Relaxed surfaces of Ag2MgSnSe4 (I-42m)

Miller indices refer to the conventional cell with roughly a = 6.0 Å, c = 12.5 Å. A slab's termination, or an adsorbate's site, needn't be the most stable one. Unless it was free, the lattice is the bulk crystal's, which may come from another functional.

A (001) slab (6 Ag, 3 Mg, 12 Se and 3 Sn atoms), relaxed in r2SCAN+rVV10:
24
Lattice="5.9057 0 0 0 5.9057 0 0 0 32.9588" pbc="T T F"
Ag 0 2.953 8.528
Se 1.764 1.278 8.761
Se 4.142 4.627 8.761
Mg 0 0 10.247
Sn 2.953 2.953 10.316
Se 4.483 1.541 11.804
Se 1.423 4.364 11.804
Ag 2.953 0 13.261
Ag 0 2.953 13.522
Se 1.504 1.419 14.981
Se 4.402 4.486 14.981
Sn 0 0 16.479
Mg 2.953 2.953 16.479
Se 4.402 1.419 17.978
Se 1.504 4.486 17.978
Ag 0 2.953 19.437
Ag 2.953 0 19.698
Se 1.423 1.541 21.155
Se 4.483 4.364 21.155
Sn 2.953 2.953 22.643
Mg 0 0 22.712
Se 4.142 1.278 24.198
Se 1.764 4.627 24.198
Ag 0 2.953 24.431

A (001) slab (6 Ag, 3 Mg, 12 Se and 3 Sn atoms), relaxed in r2SCAN+rVV10 with the first 12 atoms held:
24
Lattice="5.9057 0 0 0 5.9057 0 0 0 31.3649" pbc="T T F"
Ag 2.953 0 11.792
Ag 0 2.953 11.792
Se 1.491 1.491 13.386
Se 4.414 4.414 13.386
Mg 0 0 14.886
Sn 2.953 2.953 14.886
Se 4.414 1.491 16.385
Se 1.491 4.414 16.385
Ag 2.953 0 17.979
Ag 0 2.953 17.979
Se 1.462 1.462 19.573
Se 4.444 4.444 19.573
Se 1.445 1.445 7.225
Se 4.46 4.46 7.225
Sn 0 0 8.677
Mg 2.953 2.953 8.681
Se 4.445 1.461 10.259
Se 1.461 4.445 10.259
Mg 2.953 2.953 20.972
Sn 0 0 21.158
Se 4.298 1.608 22.723
Se 1.608 4.298 22.723
Ag 2.953 0 23.96
Ag 0 2.953 23.96
